Relaxed structures: I4/mcm Ta5Si3(110) on Fm-3m Ag(110)

2 cells of Ta5Si3(110) on 6 of Ag(110), with [001] along [1-1-2]; the film is strained by +0.7% and −1.6% in the plane and +0.4% along its normal. The learned potential PET-MAD placed the film on the substrate, for up to three pairs of terminations. DFT then relaxed up to 6 Å on each side of the interface, with the rest of the substrate held and the rest of the film rigid, and the same atoms of each slab alone.

The interface (48 Ag, 24 Si and 40 Ta atoms), relaxed in r2SCAN+rVV10:
112
Lattice="2.8869 4.0827 0 -11.5475 8.1653 0 0 0 38.4" pbc="T T F"
Ag -1.443 2.042 7.062
Ag 1.444 2.042 7.062
Ag -7.217 6.125 7.062
Ag -4.33 6.125 7.062
Ag -1.443 6.125 7.062
Ag -7.217 10.208 7.062
Ag -5.771 4.084 8.385
Ag -2.884 4.084 8.385
Ag 0.003 4.084 8.385
Ag -11.545 8.166 8.385
Ag -8.658 8.166 8.385
Ag -5.771 8.166 8.385
Ag -1.439 2.042 9.886
Ag -7.213 6.125 9.886
Ag -4.326 6.125 9.886
Ag -1.439 6.125 9.886
Ag -10.1 10.207 9.886
Ag -7.213 10.207 9.886
Ag 0.001 0.001 11.309
Ag -5.773 4.083 11.309
Ag -2.886 4.083 11.309
Ag 0.001 4.083 11.309
Ag -8.66 8.166 11.309
Ag -5.773 8.166 11.309
Ag -1.432 2.043 12.625
Ag -10.079 10.215 12.749
Ag -4.394 6.119 12.82
Ag -1.511 6.089 12.768
Ag -7.218 6.165 12.835
Ag -7.164 10.206 12.76
Ag -2.977 3.976 14.118
Ag -11.471 8.146 14.12
Ag -2.988 8.129 14.116
Ag -0.007 4.146 14.166
Ag -8.567 8.239 14.215
Ag -5.769 8.246 14.43
Ag -1.355 2.038 15.306
Ag 1.437 2.137 15.636
Ag -7.109 10.451 15.717
Ag -1.768 5.801 15.787
Ag -6.918 6.127 15.976
Ag -4.491 4.456 16.387
Ag -4.124 7.078 16.5
Ag -0.195 0.205 16.973
Ag -8.572 8.451 17.009
Ag -0.063 4.102 17.149
Ag -2.588 2.802 17.442
Ag -5.922 8.734 17.544
Ta 1.344 2.015 18.725
Ta -5.827 4.149 18.785
Ta -2.999 5.268 18.766
Ta -7.34 11.104 18.79
Si -0.889 3.555 19.5
Si -7.885 5.771 19.549
Ta 1.773 4.76 19.779
Ta -5.359 6.879 19.817
Ta -7.829 8.477 19.867
Ta -0.611 6.493 19.952
Si -10.251 8.657 20.804
Si -8.806 10.707 20.833
Si -4.43 4.653 20.854
Si -2.997 6.688 20.876
Ta 0.323 2.74 21.761
Ta -2.006 4.428 21.793
Ta -3.983 8.891 21.806
Ta -6.361 10.509 21.774
Si 0.634 5.602 22.019
Si -6.602 7.654 22.012
Ta 2.673 4.152 22.884
Ta -4.54 6.221 22.912
Ta -1.428 7.084 22.911
Ta -8.689 9.092 22.887
Si 1.067 2.239 24.34
Ta -1.557 2.558 24.34
Ta -0.116 4.602 24.339
Si -2.743 4.915 24.339
Ta -7.334 6.643 24.339
Si -3.263 8.363 24.34
Ta -5.887 8.682 24.34
Si -7.073 11.039 24.339
Ta 2.665 4.164 25.784
Ta -4.553 6.206 25.784
Ta -1.45 7.076 25.782
Ta -8.668 9.117 25.782
Si 0.606 5.62 26.668
Si -6.611 7.661 26.668
Ta 0.357 2.734 26.839
Ta -2.029 4.423 26.838
Ta -3.973 8.858 26.839
Ta -6.359 10.547 26.838
Si -4.446 4.597 27.9
Si -3.003 6.639 27.9
Si -10.22 8.68 27.9
Si -8.776 10.721 27.9
Ta 1.778 4.789 28.806
Ta -0.566 6.448 28.806
Ta -5.439 6.83 28.806
Ta -7.784 8.489 28.806
Si -0.84 3.576 29.001
Si -5.17 9.7 29.001
Ta 1.206 2.132 30.033
Ta -2.884 5.024 30.037
Ta -3.125 8.256 30.033
Ta -7.214 11.148 30.037
Ta -1.562 2.557 31.234
Ta -0.114 4.603 31.231
Ta -7.331 6.645 31.231
Ta -5.892 8.681 31.234
Si 2.48 4.294 31.362
Si -4.737 6.335 31.362
Si -1.27 6.947 31.363
Si -8.487 8.989 31.363

The strained slab of I4/mcm Ta5Si3(110) alone (24 Si and 40 Ta atoms), relaxed in r2SCAN+rVV10:
64
Lattice="2.8869 4.0827 0 -11.5475 8.1653 0 0 0 25.6" pbc="T T F"
Ta 1.37 2.016 6.539
Ta -3.054 5.144 6.538
Ta -2.96 8.14 6.539
Ta -7.384 11.268 6.539
Si -0.842 3.58 7.071
Si -5.172 9.704 7.071
Ta 1.819 4.761 7.537
Ta -0.616 6.482 7.537
Ta -5.398 6.802 7.537
Ta -7.833 8.524 7.537
Si -4.451 4.601 8.581
Si -3.007 6.642 8.58
Si -10.224 8.683 8.58
Si -8.781 10.725 8.581
Ta -2.008 4.404 9.45
Ta -6.338 10.528 9.45
Ta 0.324 2.756 9.45
Ta -4.006 8.88 9.45
Si 0.602 5.622 9.698
Si -6.615 7.663 9.698
Ta 2.659 4.168 10.608
Ta -4.558 6.21 10.608
Ta -1.456 7.074 10.608
Ta -8.673 9.115 10.608
Si 1.062 2.24 12.032
Ta -1.562 2.559 12.033
Ta -0.122 4.603 12.032
Si -2.748 4.916 12.031
Ta -7.339 6.645 12.032
Si -3.268 8.364 12.032
Ta -5.892 8.683 12.033
Si -7.079 11.04 12.031
Ta 2.659 4.166 13.476
Ta -4.558 6.207 13.476
Ta -1.456 7.077 13.475
Ta -8.673 9.118 13.475
Si 0.6 5.621 14.36
Si -6.617 7.662 14.36
Ta 0.352 2.735 14.531
Ta -2.034 4.424 14.531
Ta -3.978 8.859 14.531
Ta -6.365 10.548 14.531
Si -4.451 4.598 15.592
Si -3.008 6.64 15.593
Si -10.226 8.681 15.593
Si -8.781 10.722 15.592
Ta 1.772 4.79 16.499
Ta -0.572 6.449 16.499
Ta -5.445 6.831 16.499
Ta -7.789 8.49 16.499
Si -0.845 3.578 16.694
Si -5.176 9.702 16.694
Ta 1.2 2.133 17.725
Ta -2.889 5.025 17.729
Ta -3.13 8.257 17.725
Ta -7.219 11.149 17.729
Ta -1.567 2.558 18.926
Ta -0.119 4.604 18.924
Ta -7.336 6.646 18.924
Ta -5.898 8.682 18.926
Si 2.475 4.295 19.054
Si -4.742 6.337 19.054
Si -1.275 6.948 19.056
Si -8.493 8.99 19.056

The interface (48 Ag, 24 Si and 40 Ta atoms), relaxed in r2SCAN+rVV10:
112
Lattice="2.8869 4.0827 0 -11.5475 8.1653 0 0 0 38.4" pbc="T T F"
Ag -1.443 2.042 6.802
Ag 1.444 2.042 6.802
Ag -7.217 6.125 6.802
Ag -4.33 6.125 6.802
Ag -1.443 6.125 6.802
Ag -7.217 10.208 6.802
Ag -5.771 4.084 8.125
Ag -2.884 4.084 8.125
Ag 0.003 4.084 8.125
Ag -11.545 8.166 8.125
Ag -8.658 8.166 8.125
Ag -5.771 8.166 8.125
Ag -1.439 2.042 9.625
Ag -7.213 6.125 9.625
Ag -4.326 6.125 9.625
Ag -1.439 6.125 9.625
Ag -10.1 10.207 9.625
Ag -7.213 10.207 9.625
Ag 0.001 0.001 11.048
Ag -5.773 4.083 11.048
Ag -2.886 4.083 11.048
Ag 0.001 4.083 11.048
Ag -8.66 8.166 11.048
Ag -5.773 8.166 11.048
Ag -1.441 6.141 12.376
Ag -1.435 2.022 12.521
Ag -4.317 6.145 12.478
Ag -7.231 6.159 12.543
Ag -10.11 10.141 12.467
Ag -7.214 10.236 12.519
Ag -0.003 4.058 13.836
Ag -5.803 8.209 13.837
Ag -5.759 4.17 13.936
Ag -2.884 4.095 13.954
Ag -8.707 12.103 13.967
Ag -8.626 8.21 14.097
Ag -1.419 6.128 15.066
Ag 1.158 1.949 15.282
Ag -4.393 6.263 15.327
Ag -1.577 1.951 15.541
Ag -6.993 10.249 15.578
Ag -4.461 9.012 16.163
Ag -6.752 7.502 16.364
Ag -0.306 4.07 16.607
Ag -8.893 11.841 16.801
Ag -4.832 3.954 16.886
Ag -9.033 8.729 17.137
Ag -2.681 5.451 17.311
Ta 0.318 1.681 18.616
Ta -2.054 3.089 18.638
Ta -4.133 7.597 18.636
Ta -6.369 9.345 18.575
Si -6.636 6.335 18.677
Si 0.764 4.463 18.765
Ta -8.779 11.071 19.546
Ta -4.572 4.882 19.606
Ta -1.401 5.835 19.703
Ta -8.645 7.831 19.73
Si -3.277 7.088 21.046
Si -10.463 9.172 21.032
Si -7.064 9.772 21.042
Ta -1.528 1.343 21.111
Ta -0.079 3.378 21.061
Si -2.705 3.708 21.061
Ta -7.336 5.372 21.072
Ta -5.901 7.415 21.059
Ta -4.547 4.952 22.483
Ta -1.425 5.828 22.502
Ta -8.65 7.862 22.501
Ta -8.851 11.089 22.472
Si 0.63 4.365 23.404
Si -6.599 6.399 23.392
Ta 0.383 1.492 23.564
Ta -1.999 3.166 23.574
Ta -3.963 7.6 23.567
Ta -6.337 9.287 23.573
Si -4.424 3.349 24.585
Si -2.981 5.39 24.584
Si -10.198 7.431 24.584
Si -8.754 9.473 24.585
Ta 1.809 3.537 25.6
Ta -0.555 5.203 25.598
Ta -5.408 5.578 25.6
Ta -7.772 7.244 25.598
Si -0.816 2.325 25.782
Si -5.146 8.449 25.782
Ta -2.869 3.778 26.659
Ta -3.092 7.001 26.658
Ta -10.309 9.042 26.658
Ta -7.2 9.902 26.659
Ta -1.539 1.309 28.108
Ta -0.098 3.344 28.111
Si -4.686 5.059 28.1
Ta -7.315 5.386 28.111
Si -1.285 5.713 28.099
Ta -5.869 7.433 28.108
Si -8.502 7.755 28.099
Si -9.017 11.183 28.1
Ta -2.856 3.769 29.511
Ta -3.106 7.007 29.517
Ta -10.323 9.048 29.517
Ta -7.187 9.893 29.511
Si -0.819 2.324 30.542
Si -5.149 8.448 30.542
Ta 1.808 3.53 30.564
Ta -0.557 5.203 30.562
Ta -5.409 5.571 30.564
Ta -7.774 7.244 30.562
Si -4.421 3.345 31.616
Si -2.983 5.385 31.614
Si -10.2 7.427 31.614
Si -8.752 9.469 31.616

The strained slab of I4/mcm Ta5Si3(110) alone (24 Si and 40 Ta atoms), relaxed in r2SCAN+rVV10:
64
Lattice="2.8869 4.0827 0 -11.5475 8.1653 0 0 0 26.88" pbc="T T F"
Ta 0.347 1.51 7.008
Ta -1.969 3.146 7.009
Si 0.632 4.371 6.953
Si -6.586 6.412 6.953
Ta -3.983 7.634 7.007
Ta -6.299 9.271 7.009
Ta -4.509 4.944 7.948
Ta -1.448 5.839 7.947
Ta -8.664 7.88 7.947
Ta -8.84 11.068 7.948
Ta -1.534 1.309 9.388
Ta -0.091 3.351 9.387
Si -2.711 3.672 9.388
Ta -7.308 5.393 9.388
Si -3.244 7.112 9.387
Ta -5.864 7.433 9.387
Si -10.461 9.153 9.388
Si -7.042 9.796 9.388
Ta -4.541 4.968 10.798
Ta -1.413 5.816 10.797
Ta -8.63 7.858 10.798
Ta -8.872 11.092 10.798
Si 0.632 4.372 11.714
Si -6.585 6.413 11.714
Ta 0.378 1.489 11.892
Ta -2.002 3.17 11.891
Ta -3.952 7.613 11.891
Ta -6.332 9.294 11.891
Si -4.42 3.352 12.896
Si -2.977 5.392 12.896
Si -10.194 7.434 12.896
Si -8.75 9.476 12.896
Ta 1.813 3.539 13.912
Ta -0.551 5.206 13.91
Ta -5.404 5.58 13.912
Ta -7.768 7.247 13.91
Si -0.812 2.328 14.094
Si -5.142 8.452 14.094
Ta -2.865 3.781 14.97
Ta -3.088 7.004 14.97
Ta -10.305 9.045 14.97
Ta -7.196 9.905 14.97
Ta -1.535 1.312 16.42
Ta -0.094 3.347 16.423
Si -4.682 5.061 16.412
Ta -7.311 5.388 16.423
Si -1.281 5.716 16.411
Ta -5.865 7.436 16.42
Si -8.498 7.757 16.411
Si -9.013 11.185 16.412
Ta -2.852 3.772 17.823
Ta -3.102 7.009 17.829
Ta -10.319 9.051 17.829
Ta -7.182 9.896 17.823
Si -0.815 2.327 18.854
Ta 1.812 3.532 18.875
Ta -0.553 5.205 18.874
Ta -5.405 5.573 18.875
Ta -7.77 7.247 18.874
Si -5.145 8.45 18.854
Si -4.417 3.348 19.928
Si -2.979 5.388 19.926
Si -10.196 7.429 19.926
Si -8.748 9.472 19.928

The interface (48 Ag, 24 Si and 40 Ta atoms), relaxed in r2SCAN+rVV10:
112
Lattice="2.8869 4.0827 0 -11.5475 8.1653 0 0 0 38.4" pbc="T T F"
Ag -1.443 2.042 6.992
Ag 1.444 2.042 6.992
Ag -7.217 6.125 6.992
Ag -4.33 6.125 6.992
Ag -1.443 6.125 6.992
Ag -7.217 10.208 6.992
Ag -5.771 4.084 8.315
Ag -2.884 4.084 8.315
Ag 0.003 4.084 8.315
Ag -11.545 8.166 8.315
Ag -8.658 8.166 8.315
Ag -5.771 8.166 8.315
Ag -1.439 2.042 9.815
Ag -7.213 6.125 9.815
Ag -4.326 6.125 9.815
Ag -1.439 6.125 9.815
Ag -10.1 10.207 9.815
Ag -7.213 10.207 9.815
Ag 0.001 0.001 11.238
Ag -5.773 4.083 11.238
Ag -2.886 4.083 11.238
Ag 0.001 4.083 11.238
Ag -8.66 8.166 11.238
Ag -5.773 8.166 11.238
Ag 1.407 2.087 12.643
Ag -7.191 6.101 12.612
Ag -4.293 6.079 12.642
Ag -7.242 10.232 12.612
Ag -1.459 2.087 12.777
Ag -1.428 6.081 12.777
Ag -8.666 8.159 13.97
Ag -5.767 8.173 13.97
Ag -0.056 0.066 14.163
Ag -2.833 8.099 14.161
Ag -2.884 4.035 14.309
Ag -0.004 4.134 14.299
Ag -7.154 6.1 15.414
Ag -4.38 6.154 15.448
Ag -7.28 10.236 15.414
Ag -10.055 10.171 15.45
Ag -1.441 2.143 15.944
Ag -1.438 6.026 15.959
Ag -8.65 8.065 16.681
Ag -5.781 8.272 16.678
Ag -3.165 8.023 17.125
Ag -11.271 8.302 17.138
Ag 0.567 3.768 17.235
Ag -3.469 4.43 17.281
Si -2.876 2.054 18.363
Si -1.434 4.098 18.522
Si -8.653 6.136 18.483
Si -7.211 8.181 18.644
Ta -0.45 1.855 19.471
Ta -2.419 6.343 19.473
Ta -4.779 7.99 19.542
Ta -9.641 8.37 19.542
Si -5.054 5.142 19.56
Si -9.368 11.218 19.557
Ta -3 3.653 20.529
Ta 0.13 4.544 20.529
Ta -7.104 6.538 20.582
Ta -7.315 9.823 20.583
Ta 0.003 0.019 21.968
Ta 1.442 2.062 21.98
Si -1.181 2.388 21.955
Ta -5.76 4.094 21.969
Si -1.689 5.808 21.955
Ta -4.312 6.133 21.979
Si -8.908 7.86 21.993
Si -5.51 8.5 21.993
Ta -2.988 3.67 23.407
Ta 0.118 4.527 23.406
Ta -7.093 6.571 23.431
Ta -7.325 9.792 23.431
Si 2.171 3.077 24.302
Si -5.046 5.119 24.302
Ta -0.452 1.869 24.484
Ta -2.417 6.327 24.484
Ta -4.782 7.993 24.484
Ta -9.635 8.368 24.484
Si -2.877 2.057 25.501
Si -1.434 4.098 25.5
Si -8.651 6.139 25.5
Si -7.208 8.181 25.501
Ta 0.992 3.911 26.515
Ta -3.862 4.286 26.516
Ta -6.226 5.952 26.515
Ta -8.192 10.41 26.516
Si 0.728 1.033 26.698
Si -3.603 7.157 26.698
Ta -1.325 2.488 27.596
Ta -1.545 5.708 27.595
Ta -8.762 7.749 27.595
Ta -5.655 8.612 27.596
Ta 0.007 0.017 29.031
Ta 1.449 2.053 29.03
Si -3.152 3.775 29.007
Ta -5.768 4.095 29.03
Si 0.273 4.414 29.005
Ta -4.324 6.141 29.031
Si -6.944 6.455 29.005
Si -7.482 9.899 29.007
Ta -1.336 2.49 30.442
Ta -1.537 5.698 30.443
Ta -8.754 7.739 30.443
Ta -5.667 8.614 30.442
Si 0.733 1.036 31.45
Ta 1.02 3.883 31.389
Ta -3.896 4.303 31.392
Ta -6.197 5.925 31.389
Si -3.598 7.16 31.45
Ta -8.226 10.427 31.392

The strained slab of I4/mcm Ta5Si3(110) alone (24 Si and 40 Ta atoms), relaxed in r2SCAN+rVV10:
64
Lattice="2.8869 4.0827 0 -11.5475 8.1653 0 0 0 26.88" pbc="T T F"
Si -2.875 2.059 6.939
Si -1.432 4.101 6.939
Si -8.649 6.142 6.939
Si -7.206 8.183 6.939
Ta -0.458 1.881 8.012
Si 2.177 3.081 8.024
Si -5.04 5.122 8.024
Ta -2.406 6.321 8.012
Ta -4.789 8.005 8.012
Ta -9.623 8.362 8.012
Ta -3 3.679 9.016
Ta 0.136 4.523 9.017
Ta -7.081 6.564 9.017
Ta -7.33 9.803 9.016
Si -1.186 2.395 10.449
Si -1.679 5.807 10.448
Si -8.896 7.848 10.448
Si -5.516 8.519 10.449
Ta 0.014 0.021 10.46
Ta 1.452 2.057 10.46
Ta -5.765 4.098 10.46
Ta -4.316 6.145 10.46
Ta -2.985 3.67 11.905
Ta 0.121 4.534 11.905
Ta -7.096 6.575 11.905
Ta -7.315 9.793 11.905
Si 2.175 3.08 12.783
Si -5.043 5.122 12.783
Ta -0.448 1.872 12.965
Ta -2.414 6.33 12.964
Ta -4.779 7.996 12.965
Ta -9.631 8.371 12.964
Si -2.874 2.06 13.982
Si -1.431 4.101 13.981
Si -8.648 6.142 13.981
Si -7.205 8.184 13.982
Ta 0.995 3.914 14.995
Ta -3.859 4.289 14.997
Ta -6.222 5.955 14.995
Ta -8.189 10.413 14.997
Si 0.731 1.036 15.178
Si -3.6 7.16 15.178
Ta -1.322 2.491 16.077
Ta -1.542 5.711 16.076
Ta -8.759 7.752 16.076
Ta -5.652 8.615 16.077
Ta 0.01 0.02 17.512
Ta 1.452 2.056 17.51
Si -3.149 3.778 17.488
Ta -5.765 4.098 17.51
Si 0.276 4.417 17.486
Ta -4.32 6.144 17.512
Si -6.941 6.458 17.486
Si -7.479 9.902 17.488
Ta -1.333 2.494 18.923
Ta -1.533 5.7 18.923
Ta -8.751 7.742 18.923
Ta -5.664 8.617 18.923
Si 0.736 1.039 19.931
Ta 1.023 3.886 19.87
Ta -3.893 4.306 19.873
Ta -6.194 5.928 19.87
Si -3.595 7.163 19.931
Ta -8.223 10.43 19.873
